Relaxed point defects in LaAgSb2 (P4/nmm)

Each is one defect in a periodic cell, named by the atoms that it adds and removes. Nearby atoms may have rearranged, and its site needn't be the most stable one. Unless it was free, the lattice is the bulk crystal's, which may come from another functional.

One La vacancy (Ag12La11Sb24), relaxed in r2SCAN:
47
Lattice="8.8087 -4.4044 0 -4.4044 0 -11.0867 -8.8087 13.2131 -22.1735" pbc="T T T"
La -7.661 9.938 -30.588
Sb -9.913 12.144 -29.54
Ag -3.296 7.701 -27.737
Ag -9.916 9.931 -27.725
Ag -5.487 9.918 -27.747
Sb -3.306 5.48 -25.864
Sb -7.72 9.892 -25.884
La -5.494 7.69 -24.854
La -1.094 7.697 -24.829
Sb -5.511 5.413 -22.198
Sb -1.1 5.411 -22.184
Sb -7.704 7.813 -22.162
Sb -3.299 7.816 -22.177
Sb -5.499 9.818 -22.183
Sb -7.71 12.235 -22.125
La -7.717 5.492 -19.514
La -3.308 5.531 -19.484
La -7.701 9.97 -19.51
Sb -1.106 3.32 -18.469
Sb -5.505 7.725 -18.469
Sb -1.072 7.739 -18.469
Ag -1.1 1.1 -16.639
Ag -3.328 3.298 -16.637
Ag 1.097 3.292 -16.63
Ag -5.501 5.497 -16.639
Ag -1.103 5.527 -16.637
Ag -3.284 7.689 -16.637
Sb -3.293 1.086 -14.79
Sb 1.106 1.085 -14.784
Sb -3.303 5.486 -14.781
La 3.301 3.283 -13.752
La 3.302 -1.145 -13.748
La -1.105 3.268 -13.731
Sb 3.316 -3.41 -11.06
Sb 1.094 -0.991 -11.091
Sb -1.106 0.989 -11.066
Sb 3.301 1.007 -11.112
Sb 1.099 3.409 -11.072
Sb -3.31 3.41 -11.037
La 1.055 1.119 -8.414
Sb 3.313 -1.1 -7.372
Sb -1.136 3.299 -7.388
Ag 1.108 -1.111 -5.553
Ag 5.501 -1.121 -5.57
Ag -1.118 1.112 -5.569
Sb 5.503 -3.32 -3.7
La 3.299 -1.125 -2.658
